Relaxed structures from a DFT study of an adatom of Ti on the Se face on free-standing monolayer WSSe (Janus 2H)

They can include metastable forms and reference structures, such as a clean host or a free molecule. Learned potentials proposed many of the starting structures, and made any amorphous part.

A slab (S36Se36TiW36, charge +2, net moment 2 μB), relaxed in HSE06:
109
Lattice="19.3317 0 0 -9.6658 16.7417 0 0 0 19" pbc="T T F"
Ti 0 0 7.059
Se 0 1.941 8.679
Se 3.255 1.879 8.673
Se 6.464 1.865 8.705
Se 9.666 1.861 8.715
Se 12.868 1.865 8.705
Se 16.077 1.879 8.672
Se -1.626 4.685 8.693
Se 1.626 4.685 8.693
Se 4.847 4.666 8.705
Se 8.06 4.653 8.714
Se 11.272 4.653 8.714
Se 14.485 4.666 8.705
Se 6.445 7.44 8.715
Se 9.666 7.435 8.714
Se 12.887 7.44 8.715
Se -3.225 7.452 8.713
Se 0 7.452 8.712
Se 3.225 7.452 8.713
Se -4.825 10.223 8.713
Se -1.608 10.232 8.719
Se 1.609 10.232 8.719
Se 4.825 10.223 8.713
Se 8.049 10.211 8.705
Se 11.283 10.211 8.705
Se -6.421 12.991 8.693
Se -3.212 13.015 8.713
Se 0 13.018 8.719
Se 3.212 13.015 8.712
Se 6.422 12.991 8.693
Se 9.666 12.983 8.673
Se -7.984 15.771 8.679
Se -4.795 15.807 8.693
Se -1.6 15.809 8.713
Se 1.6 15.809 8.713
Se 4.796 15.807 8.693
Se 7.985 15.771 8.679
W 0 0 10.332
W 3.242 0.019 10.368
W 6.452 0.004 10.401
W 9.666 0.003 10.412
W 12.88 0.004 10.401
W 16.09 0.019 10.368
W 1.638 2.797 10.368
W 4.842 2.795 10.39
W 8.059 2.794 10.409
W 11.273 2.794 10.409
W 14.49 2.795 10.39
W 17.694 2.798 10.368
W 0 5.577 10.393
W 3.23 5.585 10.401
W 6.449 5.582 10.409
W 9.666 5.58 10.413
W 12.883 5.582 10.409
W 16.102 5.585 10.401
W -1.613 8.37 10.412
W 1.613 8.37 10.412
W 4.836 8.369 10.412
W 8.057 8.366 10.409
W 11.276 8.366 10.409
W 14.496 8.369 10.412
W -3.223 11.16 10.412
W 0 11.161 10.417
W 3.224 11.16 10.412
W 6.444 11.152 10.401
W 9.666 11.151 10.39
W 12.888 11.152 10.401
W 8.062 13.925 10.368
W 11.27 13.925 10.368
W -4.836 13.953 10.393
W -1.61 13.953 10.412
W 1.611 13.953 10.412
W 4.836 13.953 10.393
S 0 1.85 11.867
S 3.225 1.862 11.91
S 6.442 1.864 11.929
S 9.666 1.863 11.94
S 12.89 1.864 11.929
S 16.107 1.862 11.91
S -1.616 4.638 11.915
S 1.616 4.638 11.915
S 4.836 4.647 11.929
S 14.497 4.647 11.929
S 8.056 4.651 11.941
S 11.276 4.651 11.941
S -3.224 7.437 11.937
S 0 7.43 11.932
S 3.225 7.437 11.937
S 6.447 7.439 11.94
S 9.666 7.44 11.941
S 12.885 7.439 11.94
S -4.837 10.231 11.937
S -1.613 10.23 11.941
S 1.614 10.23 11.941
S 4.838 10.231 11.938
S 8.059 10.231 11.929
S 11.273 10.231 11.929
S -6.456 13.023 11.915
S -3.231 13.027 11.932
S 0 13.024 11.941
S 3.232 13.027 11.932
S 6.457 13.023 11.915
S 9.666 13.018 11.91
S -8.064 15.817 11.867
S -4.841 15.822 11.915
S -1.613 15.816 11.937
S 1.613 15.815 11.937
S 4.841 15.822 11.915
S 8.064 15.817 11.867

A slab (S36Se36TiW36, charge +1, net moment 3 μB), relaxed in HSE06:
109
Lattice="19.3317 0 0 -9.6658 16.7417 0 0 0 19" pbc="T T F"
Ti 0 0 6.972
Se 0 1.886 8.802
Se 3.234 1.867 8.791
Se 6.453 1.862 8.802
Se 9.666 1.861 8.805
Se 12.879 1.862 8.802
Se 16.098 1.867 8.791
Se -1.618 4.662 8.8
Se 1.619 4.662 8.8
Se 4.839 4.657 8.802
Se 8.057 4.651 8.805
Se 11.275 4.651 8.805
Se 14.493 4.657 8.802
Se -3.223 7.445 8.805
Se 0 7.444 8.805
Se 3.224 7.445 8.805
Se 6.445 7.44 8.805
Se 9.666 7.438 8.805
Se 12.887 7.44 8.805
Se -4.83 10.227 8.805
Se -1.61 10.231 8.807
Se 1.61 10.231 8.807
Se 4.83 10.227 8.805
Se 8.052 10.222 8.802
Se 11.28 10.222 8.802
Se -6.437 13.008 8.8
Se -3.219 13.019 8.805
Se 0 13.02 8.807
Se 3.219 13.019 8.805
Se 6.437 13.008 8.8
Se 9.666 13.007 8.791
Se -8.032 15.798 8.802
Se -4.819 15.812 8.8
Se -1.606 15.81 8.805
Se 1.606 15.81 8.805
Se 4.819 15.812 8.8
Se 8.031 15.798 8.802
W 0 0 10.496
W 3.232 0.013 10.488
W 6.448 0.002 10.497
W 9.666 0.001 10.5
W 12.884 0.002 10.497
W 16.099 0.013 10.488
W 1.628 2.792 10.489
W 4.837 2.792 10.492
W 8.057 2.792 10.499
W 11.275 2.792 10.499
W 14.495 2.792 10.492
W 17.704 2.792 10.488
W 0 5.578 10.494
W 3.226 5.583 10.497
W 6.446 5.581 10.499
W 9.666 5.58 10.501
W 12.885 5.581 10.499
W 16.106 5.583 10.497
W -4.834 8.37 10.5
W -1.612 8.37 10.5
W 1.612 8.37 10.5
W 4.834 8.37 10.5
W 8.056 8.368 10.499
W 11.276 8.368 10.499
W -3.223 11.16 10.5
W 0 11.161 10.502
W 3.223 11.16 10.5
W 6.444 11.156 10.497
W 9.666 11.156 10.492
W 12.888 11.156 10.497
W 8.062 13.935 10.488
W 11.27 13.935 10.488
W -4.835 13.952 10.494
W -1.611 13.952 10.5
W 1.611 13.952 10.5
W 4.835 13.952 10.494
S 0 1.862 12.007
S 3.228 1.863 12.022
S 6.444 1.862 12.023
S 9.666 1.861 12.027
S 12.888 1.862 12.023
S 16.104 1.863 12.022
S -1.614 4.648 12.02
S 1.614 4.648 12.02
S 4.835 4.649 12.023
S 14.497 4.649 12.023
S 8.056 4.65 12.028
S 11.276 4.65 12.028
S -3.223 7.44 12.027
S 0 7.436 12.024
S 3.223 7.44 12.027
S 6.445 7.44 12.027
S 9.666 7.44 12.028
S 12.887 7.44 12.027
S -4.834 10.23 12.027
S -1.612 10.23 12.028
S 1.612 10.23 12.028
S 4.834 10.23 12.027
S 8.057 10.229 12.023
S 11.275 10.229 12.023
S -6.447 13.019 12.02
S -3.226 13.023 12.024
S 0 13.022 12.028
S 3.226 13.023 12.024
S 6.447 13.019 12.02
S 9.666 13.014 12.022
S -8.052 15.81 12.007
S -4.833 15.815 12.02
S -1.611 15.813 12.027
S 1.611 15.813 12.027
S 4.833 15.815 12.02
S 8.052 15.81 12.007

A slab (S36Se36TiW36, net moment 4 μB), relaxed in HSE06:
109
Lattice="19.3317 0 0 -9.6658 16.7417 0 0 0 19" pbc="T T F"
Ti 0 0.002 6.911
Se 0.001 1.875 8.836
Se 3.23 1.864 8.849
Se 16.102 1.865 8.85
Se 9.666 13.012 8.85
Se -8.042 15.804 8.836
Se 8.042 15.803 8.836
Se 6.448 1.862 8.866
Se 9.666 1.861 8.868
Se 12.884 1.862 8.866
Se -1.615 4.654 8.864
Se 1.616 4.654 8.864
Se 4.837 4.652 8.866
Se 8.057 4.651 8.868
Se 11.276 4.651 8.868
Se 14.495 4.653 8.866
Se -3.223 7.442 8.867
Se 0 7.44 8.867
Se 3.223 7.441 8.867
Se 6.445 7.44 8.868
Se 9.666 7.439 8.869
Se 12.887 7.44 8.868
Se -4.833 10.23 8.867
Se -1.611 10.231 8.868
Se 1.611 10.231 8.868
Se 4.833 10.23 8.868
Se 8.055 10.227 8.866
Se 11.277 10.227 8.866
Se -6.443 13.015 8.864
Se -3.222 13.022 8.866
Se 0 13.021 8.868
Se 3.222 13.021 8.867
Se 6.443 13.015 8.865
Se -4.827 15.814 8.864
Se -1.609 15.812 8.867
Se 1.61 15.812 8.867
Se 4.828 15.814 8.864
W 0 0 10.54
W 3.222 0.014 10.554
W 6.446 0.002 10.56
W 9.666 0 10.562
W 12.886 0.002 10.56
W 16.11 0.013 10.554
W 1.624 2.783 10.554
W 4.835 2.791 10.558
W 8.056 2.791 10.562
W 11.276 2.791 10.562
W 14.497 2.791 10.558
W 17.709 2.783 10.554
W 0 5.577 10.556
W 3.225 5.581 10.56
W 6.446 5.581 10.562
W 9.666 5.58 10.563
W 12.887 5.581 10.562
W 16.107 5.581 10.56
W -4.833 8.371 10.562
W -1.611 8.37 10.561
W 1.611 8.37 10.561
W 4.833 8.37 10.562
W 8.055 8.369 10.562
W 11.276 8.369 10.562
W -3.222 11.161 10.561
W 0 11.161 10.561
W 3.223 11.161 10.561
W 6.445 11.158 10.56
W 9.666 11.159 10.559
W 12.887 11.158 10.56
W 8.067 13.944 10.554
W 11.265 13.944 10.554
W -4.836 13.953 10.556
W -1.611 13.952 10.561
W 1.612 13.952 10.561
W 4.836 13.953 10.557
S 0.001 1.853 12.071
S 3.225 1.861 12.085
S 6.444 1.861 12.087
S 9.666 1.86 12.088
S 12.889 1.861 12.087
S 16.108 1.861 12.085
S -1.611 4.644 12.081
S 1.612 4.644 12.081
S 4.834 4.649 12.087
S 14.498 4.649 12.087
S 8.056 4.65 12.089
S 11.277 4.651 12.089
S -3.222 7.44 12.087
S 0 7.436 12.085
S 3.222 7.44 12.087
S 6.444 7.44 12.089
S 9.666 7.44 12.089
S 12.888 7.441 12.088
S -4.833 10.231 12.087
S -1.611 10.231 12.087
S 1.611 10.231 12.087
S 4.834 10.231 12.088
S 8.056 10.23 12.087
S 11.275 10.231 12.087
S -6.449 13.023 12.081
S -3.225 13.023 12.085
S 0 13.022 12.087
S 3.226 13.023 12.085
S 6.449 13.023 12.081
S 9.666 13.019 12.085
S -8.061 15.815 12.07
S -4.837 15.815 12.081
S -1.611 15.812 12.087
S 1.612 15.812 12.087
S 4.838 15.815 12.081
S 8.061 15.815 12.071

A slab (S36Se36TiW36, net moment 4 μB), relaxed in HSE06:
109
Lattice="19.3317 0 0 -9.6658 16.7417 0 0 0 19" pbc="T T F"
Ti 6.452 14.879 6.816
Se 0.003 1.86 8.957
Se 3.223 1.861 8.958
Se 6.444 1.861 8.957
Se 9.666 1.86 8.958
Se 12.886 1.859 8.956
Se 16.111 1.86 8.956
Se -1.61 4.648 8.959
Se 8.055 4.65 8.956
Se 14.499 4.648 8.958
Se 1.612 4.651 8.957
Se 4.834 4.65 8.957
Se 11.277 4.65 8.956
Se -3.222 7.44 8.957
Se 0 7.441 8.958
Se 3.222 7.44 8.957
Se 6.444 7.44 8.957
Se 9.666 7.44 8.956
Se 12.888 7.44 8.956
Se -4.833 10.231 8.956
Se -1.61 10.231 8.957
Se 1.613 10.232 8.959
Se 4.834 10.229 8.956
Se 8.053 10.229 8.956
Se 11.275 10.232 8.958
Se -6.445 13.023 8.958
Se -3.222 13.022 8.957
Se 0.002 13.022 8.959
Se 3.222 13.021 8.956
Se 6.444 13.046 8.952
Se 9.666 13.021 8.955
Se -8.053 15.814 8.956
Se -4.832 15.812 8.957
Se -1.611 15.812 8.957
Se 1.61 15.813 8.957
Se 4.855 15.798 8.952
Se 8.034 15.799 8.953
W 9.666 5.58 10.65
W -4.833 8.371 10.65
W 11.277 8.37 10.65
W -6.444 11.161 10.65
W 0.003 0.001 10.655
W 3.224 0.001 10.651
W 6.444 0 10.651
W 9.665 0 10.651
W 12.886 0.001 10.656
W 16.11 0.003 10.66
W -1.609 2.787 10.652
W 1.613 2.791 10.651
W 4.834 2.791 10.651
W 8.055 2.79 10.651
W 11.276 2.791 10.65
W 14.498 2.787 10.652
W -3.222 5.58 10.65
W 0.001 5.58 10.651
W 3.223 5.58 10.651
W 6.444 5.58 10.651
W 12.888 5.58 10.65
W -1.611 8.371 10.65
W 1.611 8.371 10.651
W 4.833 8.369 10.651
W 8.055 8.369 10.65
W -3.222 11.161 10.65
W 0 11.161 10.651
W 3.225 11.161 10.653
W 6.444 11.159 10.655
W 9.662 11.161 10.651
W 4.83 13.949 10.66
W 8.058 13.949 10.66
W -8.056 13.954 10.651
W -4.832 13.952 10.65
W -1.611 13.952 10.651
W 1.613 13.954 10.653
S 0.004 1.858 12.178
S 3.223 1.861 12.177
S 6.445 1.86 12.177
S 9.666 1.861 12.177
S 12.885 1.859 12.178
S 16.111 1.865 12.182
S -1.61 4.649 12.177
S 14.498 4.649 12.176
S 1.612 4.651 12.178
S 4.834 4.65 12.177
S 8.055 4.65 12.177
S 11.277 4.651 12.177
S -3.222 7.441 12.177
S 0 7.441 12.177
S 3.222 7.44 12.178
S 6.444 7.44 12.177
S 9.666 7.44 12.176
S 12.888 7.441 12.176
S -4.833 10.231 12.176
S -1.611 10.231 12.177
S 1.612 10.231 12.177
S 4.836 10.229 12.179
S 8.052 10.229 12.178
S 11.276 10.231 12.175
S -6.444 13.022 12.176
S -3.222 13.021 12.177
S 0 13.022 12.177
S 3.218 13.019 12.183
S 6.444 13.018 12.183
S 9.671 13.018 12.182
S -8.054 15.815 12.178
S -4.832 15.812 12.177
S -1.611 15.812 12.177
S 1.611 15.815 12.179
S 4.831 15.812 12.183
S 8.058 15.812 12.184

A slab (S36Se36TiW36, charge -1, net moment 5 μB), relaxed in r2SCAN+rVV10:
109
Lattice="19.4011 0 0 -9.7005 16.8018 0 0 0 19" pbc="T T F"
Ti 0 0 7.057
Se 0.001 1.956 8.586
Se -8.006 15.825 8.586
Se 8.007 15.824 8.585
Se 3.246 1.874 8.669
Se 6.474 1.869 8.707
Se 9.701 1.868 8.714
Se 12.928 1.869 8.707
Se 16.157 1.874 8.669
Se -1.626 4.68 8.694
Se 1.627 4.68 8.694
Se 4.856 4.672 8.707
Se 8.086 4.668 8.715
Se 11.316 4.668 8.715
Se 14.546 4.672 8.707
Se -3.234 7.472 8.709
Se 0.001 7.47 8.707
Se 3.236 7.472 8.709
Se 6.469 7.467 8.714
Se 9.701 7.466 8.715
Se 12.934 7.467 8.714
Se -4.847 10.265 8.709
Se -1.615 10.268 8.71
Se 1.617 10.268 8.71
Se 4.848 10.265 8.709
Se 8.083 10.261 8.707
Se 11.319 10.261 8.707
Se -6.46 13.053 8.694
Se -3.231 13.067 8.707
Se 0.001 13.067 8.71
Se 3.232 13.067 8.707
Se 6.462 13.053 8.694
Se 9.701 13.055 8.669
Se -4.833 15.871 8.694
Se -1.612 15.868 8.709
Se 1.613 15.868 8.709
Se 4.835 15.871 8.694
W 0 0 10.31
W 3.241 0.018 10.38
W 6.471 0 10.404
W 9.701 -0.001 10.411
W 12.931 0 10.404
W 16.161 0.018 10.38
W 1.636 2.798 10.38
W 4.85 2.8 10.398
W 8.085 2.801 10.411
W 11.317 2.801 10.411
W 14.553 2.8 10.398
W 17.766 2.797 10.38
W -3.234 5.604 10.404
W 0.001 5.596 10.394
W 3.235 5.604 10.404
W 6.468 5.602 10.411
W 9.701 5.601 10.414
W 12.934 5.602 10.411
W -4.849 8.402 10.411
W -1.616 8.402 10.407
W 1.617 8.402 10.407
W 4.85 8.402 10.411
W 8.084 8.4 10.411
W 11.318 8.4 10.411
W -6.464 11.199 10.404
W -3.232 11.201 10.407
W 0.001 11.201 10.409
W 3.233 11.201 10.407
W 6.466 11.199 10.404
W 9.701 11.203 10.398
W -4.854 14.004 10.394
W -1.615 14.001 10.407
W 1.617 14.001 10.407
W 4.855 14.004 10.394
W 8.096 13.987 10.38
W 11.306 13.987 10.38
S 0.001 1.84 11.865
S 3.23 1.865 11.92
S 6.462 1.866 11.934
S 9.701 1.866 11.941
S 12.94 1.866 11.934
S 16.172 1.865 11.921
S -1.614 4.655 11.922
S 1.616 4.655 11.922
S 4.847 4.663 11.934
S 8.083 4.667 11.943
S 11.319 4.667 11.943
S 14.555 4.663 11.934
S -3.231 7.467 11.938
S 0.001 7.459 11.932
S 3.232 7.467 11.938
S 6.466 7.468 11.941
S 9.701 7.469 11.943
S 12.936 7.468 11.941
S -4.85 10.27 11.938
S -1.616 10.268 11.939
S 1.617 10.268 11.939
S 4.851 10.27 11.938
S 8.087 10.273 11.934
S 11.316 10.273 11.934
S -6.476 13.076 11.922
S -3.24 13.072 11.932
S 0.001 13.068 11.939
S 3.241 13.072 11.932
S 6.478 13.076 11.922
S 9.701 13.073 11.92
S -8.107 15.882 11.865
S -4.861 15.873 11.922
S -1.618 15.867 11.938
S 1.619 15.867 11.938
S 4.863 15.873 11.922
S 8.108 15.882 11.865

A slab (S36Se36TiW36, charge -1, net moment 3 μB), relaxed in r2SCAN+rVV10:
109
Lattice="19.4011 0 0 -9.7005 16.8018 0 0 0 19" pbc="T T F"
Ti 8.084 13.999 6.951
Se 0.008 1.874 8.814
Se 3.241 1.871 8.819
Se 6.47 1.868 8.822
Se 9.699 1.868 8.822
Se 12.928 1.871 8.819
Se 16.161 1.874 8.814
Se -1.616 4.669 8.815
Se 1.618 4.67 8.821
Se 4.851 4.667 8.818
Se 8.084 4.665 8.821
Se 11.317 4.667 8.818
Se 14.551 4.67 8.821
Se -3.232 7.468 8.82
Se 0 7.468 8.82
Se 3.232 7.465 8.821
Se 6.467 7.459 8.819
Se 9.702 7.459 8.819
Se 12.937 7.465 8.821
Se -4.848 10.266 8.815
Se -1.616 10.267 8.82
Se 1.615 10.266 8.815
Se 4.848 10.258 8.814
Se 8.084 10.253 8.787
Se 11.321 10.258 8.814
Se 6.431 13.048 8.77
Se 9.738 13.047 8.77
Se -6.456 13.071 8.814
Se -3.23 13.067 8.821
Se -0.003 13.067 8.821
Se 3.223 13.071 8.814
Se -8.071 15.875 8.787
Se -4.843 15.872 8.819
Se -1.616 15.869 8.818
Se 1.61 15.872 8.819
Se 4.838 15.875 8.787
Se 8.084 15.908 8.769
W 6.474 0.001 10.517
W 9.694 0.001 10.518
W -1.616 2.803 10.508
W 1.621 2.802 10.514
W 4.855 2.805 10.517
W 8.084 2.8 10.52
W 11.314 2.805 10.517
W 14.547 2.802 10.514
W -3.228 5.6 10.515
W -0.004 5.6 10.515
W 3.239 5.598 10.518
W 6.465 5.594 10.517
W 9.704 5.594 10.517
W 12.93 5.598 10.518
W -4.848 8.405 10.515
W -1.616 8.401 10.518
W 1.615 8.405 10.515
W 4.851 8.397 10.514
W 8.084 8.405 10.51
W 11.318 8.397 10.514
W -6.465 11.2 10.509
W -3.236 11.197 10.516
W 0.003 11.197 10.516
W 3.232 11.2 10.509
W 6.49 11.186 10.499
W 9.679 11.186 10.5
W -8.08 14.028 10.5
W -4.846 14.004 10.514
W -1.616 14.007 10.519
W 1.614 14.004 10.514
W 4.848 14.028 10.5
W 8.084 14.002 10.46
W -9.676 16.79 10.499
W -6.471 16.8 10.511
W 3.238 16.8 10.511
W 6.444 16.79 10.499
S 0.001 1.857 12.03
S 3.235 1.865 12.04
S 6.467 1.867 12.047
S 9.702 1.867 12.047
S 12.933 1.865 12.04
S 16.168 1.857 12.03
S -1.616 4.662 12.043
S 1.616 4.667 12.043
S 4.851 4.667 12.048
S 8.084 4.668 12.047
S 11.317 4.667 12.049
S 14.553 4.667 12.043
S -3.234 7.467 12.044
S 0.001 7.467 12.044
S 3.234 7.469 12.043
S 6.47 7.467 12.04
S 9.699 7.467 12.04
S 12.935 7.469 12.043
S -4.854 10.27 12.043
S -1.616 10.269 12.044
S 1.621 10.27 12.043
S 4.859 10.272 12.03
S 8.084 10.265 12.041
S 11.309 10.272 12.031
S -6.475 13.073 12.031
S -3.234 13.067 12.043
S 0.001 13.067 12.043
S 3.242 13.073 12.031
S 6.481 13.075 12.002
S 9.688 13.075 12.002
S -8.082 15.87 12.042
S -4.851 15.871 12.04
S -1.616 15.869 12.049
S 1.618 15.871 12.04
S 4.849 15.87 12.042
S 8.084 15.853 12.002

A slab (S36Se36TiW36, charge -1, net moment 5 μB), relaxed in HSE06:
109
Lattice="19.3317 0 0 -9.6658 16.7417 0 0 0 19" pbc="T T F"
Ti 0 0 7.064
Se 0 1.961 8.576
Se -7.967 15.761 8.576
Se 7.968 15.761 8.575
Se 3.236 1.868 8.663
Se 6.452 1.862 8.708
Se 9.666 1.861 8.716
Se 12.88 1.862 8.708
Se 16.096 1.868 8.664
Se -1.622 4.664 8.696
Se 1.621 4.664 8.696
Se 4.839 4.656 8.708
Se 8.057 4.652 8.717
Se 11.275 4.652 8.717
Se 14.493 4.656 8.708
Se -3.223 7.445 8.712
Se 0 7.445 8.709
Se 3.223 7.446 8.712
Se 6.444 7.441 8.716
Se 9.666 7.439 8.717
Se 12.887 7.44 8.716
Se -4.83 10.228 8.712
Se -1.61 10.232 8.714
Se 1.61 10.232 8.714
Se 4.829 10.228 8.712
Se 8.053 10.223 8.708
Se 11.279 10.223 8.708
Se -6.438 13.006 8.696
Se -3.219 13.02 8.709
Se 0 13.02 8.714
Se 3.219 13.02 8.709
Se 6.438 13.006 8.696
Se 9.666 13.005 8.663
Se -4.816 15.814 8.695
Se -1.606 15.81 8.711
Se 1.607 15.81 8.712
Se 4.816 15.814 8.696
W 0 0.001 10.294
W 3.228 0.023 10.372
W 6.448 0 10.401
W 9.666 -0.001 10.408
W 12.884 0 10.401
W 16.103 0.023 10.373
W 1.634 2.785 10.373
W 4.832 2.79 10.392
W 8.056 2.791 10.408
W 11.275 2.791 10.409
W 14.5 2.79 10.393
W 17.697 2.784 10.373
W -3.224 5.584 10.401
W 0 5.576 10.39
W 3.224 5.584 10.401
W 6.445 5.582 10.409
W 9.666 5.581 10.412
W 12.887 5.581 10.409
W -4.832 8.371 10.409
W -1.611 8.371 10.406
W 1.61 8.371 10.406
W 4.832 8.372 10.409
W 8.055 8.369 10.409
W 11.277 8.369 10.409
W -6.442 11.158 10.401
W -3.222 11.161 10.406
W 0 11.161 10.408
W 3.221 11.161 10.406
W 6.442 11.158 10.401
W 9.666 11.162 10.392
W 8.072 13.934 10.373
W 11.259 13.934 10.373
W -4.837 13.954 10.39
W -1.611 13.951 10.406
W 1.611 13.951 10.406
W 4.837 13.954 10.391
S 0 1.83 11.852
S 3.218 1.858 11.91
S 6.438 1.86 11.926
S 9.666 1.859 11.935
S 12.894 1.86 11.927
S 16.114 1.858 11.911
S -1.61 4.634 11.912
S 1.61 4.634 11.912
S 4.83 4.645 11.926
S 8.053 4.65 11.936
S 11.278 4.65 11.936
S 14.502 4.645 11.927
S -3.22 7.439 11.933
S 0 7.431 11.927
S 3.22 7.439 11.932
S 6.443 7.441 11.935
S 9.666 7.442 11.936
S 12.889 7.441 11.935
S -4.834 10.234 11.932
S -1.611 10.231 11.933
S 1.611 10.231 11.933
S 4.833 10.234 11.933
S 8.058 10.237 11.927
S 11.274 10.237 11.927
S -6.458 13.031 11.912
S -3.23 13.026 11.926
S 0 13.022 11.933
S 3.23 13.026 11.927
S 6.458 13.031 11.913
S 9.666 13.026 11.911
S -8.081 15.827 11.851
S -4.848 15.819 11.912
S -1.614 15.811 11.932
S 1.613 15.811 11.932
S 4.848 15.819 11.913
S 8.082 15.827 11.852

A slab (S36Se36TiW36, charge -2, net moment 4 μB), relaxed in r2SCAN+rVV10:
109
Lattice="19.4011 0 0 -9.7005 16.8018 0 0 0 19" pbc="T T F"
Ti 0.003 0.001 7.043
Se 0.003 1.952 8.604
Se -8.011 15.826 8.605
Se 8.013 15.828 8.604
Se 3.246 1.874 8.677
Se 6.474 1.871 8.726
Se 9.701 1.869 8.727
Se 12.928 1.87 8.723
Se 16.158 1.875 8.677
Se -1.625 4.678 8.711
Se 1.628 4.68 8.708
Se 4.859 4.673 8.724
Se 8.087 4.668 8.732
Se 11.316 4.668 8.733
Se 14.545 4.67 8.725
Se -3.235 7.473 8.729
Se 0.001 7.471 8.72
Se 3.235 7.472 8.726
Se 6.469 7.468 8.727
Se 9.703 7.466 8.733
Se 12.934 7.467 8.727
Se -4.845 10.266 8.727
Se -1.615 10.269 8.726
Se 1.616 10.269 8.727
Se 4.847 10.264 8.728
Se 8.085 10.261 8.726
Se 11.32 10.261 8.722
Se -6.461 13.053 8.709
Se -3.231 13.068 8.72
Se 0.002 13.068 8.728
Se 3.232 13.068 8.72
Se 6.462 13.055 8.71
Se 9.701 13.056 8.677
Se -4.835 15.871 8.71
Se -1.61 15.868 8.729
Se 1.614 15.868 8.726
Se 4.838 15.873 8.71
W 19.399 -0.002 10.322
W 3.239 0.025 10.392
W 6.469 0 10.418
W 9.706 0.006 10.426
W 12.93 0 10.419
W 16.168 0.027 10.39
W 1.644 2.795 10.39
W 4.84 2.799 10.412
W 8.091 2.802 10.427
W 11.313 2.799 10.426
W 14.558 2.794 10.411
W 17.762 2.79 10.392
W -3.234 5.601 10.418
W 0.003 5.6 10.408
W 3.235 5.602 10.419
W 6.472 5.608 10.426
W 9.7 5.6 10.431
W 12.933 5.607 10.427
W -1.61 8.402 10.423
W 1.612 8.4 10.421
W 4.855 8.397 10.426
W 8.08 8.395 10.427
W 11.323 8.399 10.425
W 14.545 8.4 10.426
W -6.467 11.198 10.419
W -3.229 11.208 10.421
W -0.001 11.201 10.425
W 3.233 11.208 10.422
W 6.467 11.2 10.418
W 9.706 11.212 10.411
W -4.851 14.003 10.408
W -1.621 13.996 10.423
W 1.622 14 10.421
W 4.851 14.003 10.408
W 8.103 13.989 10.391
W 11.299 13.985 10.39
S 0.003 1.842 11.873
S 3.228 1.864 11.936
S 6.46 1.868 11.944
S 12.941 1.867 11.946
S 16.174 1.864 11.936
S -1.613 4.652 11.931
S 1.616 4.653 11.932
S 4.849 4.663 11.945
S 14.555 4.661 11.944
S -3.231 7.466 11.948
S 0.002 7.458 11.947
S 3.231 7.467 11.949
S -4.848 10.272 11.949
S 4.852 10.271 11.948
S 8.089 10.275 11.943
S 11.315 10.274 11.946
S -6.479 13.078 11.931
S -3.242 13.073 11.948
S 3.243 13.074 11.947
S 6.48 13.078 11.931
S 9.701 13.077 11.936
S -8.106 15.881 11.874
S -4.864 15.875 11.932
S -1.618 15.868 11.949
S 4.867 15.876 11.93
S 8.106 15.882 11.876
S 9.702 1.867 11.957
S 8.082 4.667 11.956
S 11.32 4.666 11.955
S 6.466 7.468 11.957
S 9.703 7.471 11.955
S 12.935 7.469 11.957
S -1.617 10.268 11.951
S 1.618 10.267 11.95
S 0.002 13.07 11.95
S 1.62 15.867 11.95

A slab (S36Se36TiW36, charge -2, net moment 4 μB), relaxed in r2SCAN+rVV10:
109
Lattice="19.4011 0 0 -9.7005 16.8018 0 0 0 19" pbc="T T F"
Ti 0.001 0.001 7.042
Se 0 1.951 8.6
Se -8.011 15.825 8.6
Se 8.012 15.825 8.601
Se 3.245 1.873 8.674
Se 6.475 1.87 8.723
Se 9.701 1.867 8.725
Se 12.927 1.87 8.724
Se 16.157 1.873 8.675
Se -1.626 4.677 8.71
Se 1.627 4.677 8.709
Se 4.858 4.671 8.723
Se 8.087 4.668 8.73
Se 11.316 4.668 8.731
Se 14.545 4.671 8.724
Se -3.233 7.472 8.728
Se 0 7.468 8.718
Se 3.234 7.472 8.728
Se 6.469 7.466 8.725
Se 9.701 7.464 8.731
Se 12.934 7.466 8.725
Se -4.846 10.264 8.727
Se -1.615 10.268 8.725
Se 1.616 10.268 8.725
Se 4.847 10.264 8.728
Se 8.084 10.259 8.724
Se 11.318 10.259 8.723
Se -6.462 13.053 8.709
Se -3.231 13.066 8.717
Se 0.001 13.066 8.725
Se 3.232 13.066 8.718
Se 6.464 13.053 8.71
Se 9.701 13.053 8.674
Se -4.835 15.871 8.709
Se -1.611 15.865 8.727
Se 1.613 15.865 8.727
Se 4.837 15.871 8.709
W 0.001 -0.001 10.319
W 3.236 0.025 10.389
W 6.47 -0.001 10.417
W 9.701 0.006 10.426
W 12.933 0 10.417
W 16.166 0.025 10.389
W 1.642 2.788 10.389
W 4.842 2.794 10.41
W 8.093 2.799 10.425
W 11.31 2.799 10.425
W 14.561 2.794 10.411
W 17.761 2.788 10.389
W -3.234 5.601 10.418
W 0.001 5.599 10.408
W 3.236 5.601 10.418
W 6.471 5.607 10.425
W 9.701 5.599 10.43
W 12.931 5.607 10.425
W -1.608 8.4 10.421
W 1.609 8.4 10.421
W 4.857 8.396 10.426
W 8.08 8.394 10.425
W 11.322 8.394 10.425
W 14.545 8.397 10.426
W -6.466 11.198 10.418
W -3.23 11.208 10.421
W 0.001 11.2 10.425
W 3.23 11.208 10.421
W 6.467 11.198 10.418
W 9.701 11.211 10.411
W -4.849 14.001 10.407
W -1.621 13.994 10.421
W 1.622 13.994 10.421
W 4.85 14.001 10.407
W 8.107 13.986 10.389
W 11.295 13.986 10.389
S 0.001 1.84 11.873
S 3.228 1.862 11.936
S 6.462 1.867 11.943
S 12.941 1.867 11.944
S 16.175 1.862 11.936
S -1.614 4.65 11.93
S 1.615 4.65 11.93
S 4.849 4.66 11.943
S 14.554 4.66 11.944
S -3.23 7.466 11.948
S 0.001 7.456 11.948
S 3.231 7.466 11.948
S -4.849 10.271 11.948
S 4.85 10.27 11.948
S 8.088 10.272 11.944
S 11.314 10.272 11.944
S -6.48 13.078 11.928
S -3.242 13.072 11.947
S 3.243 13.072 11.947
S 6.481 13.078 11.929
S 9.701 13.074 11.936
S -8.105 15.88 11.873
S -4.865 15.874 11.929
S -1.619 15.865 11.947
S 1.62 15.865 11.948
S 4.866 15.874 11.93
S 8.107 15.881 11.873
S 9.701 1.865 11.957
S 8.082 4.665 11.955
S 11.32 4.665 11.955
S 6.468 7.467 11.957
S 9.701 7.469 11.955
S 12.935 7.467 11.958
S -1.617 10.267 11.95
S 1.619 10.267 11.951
S 0.001 13.069 11.95
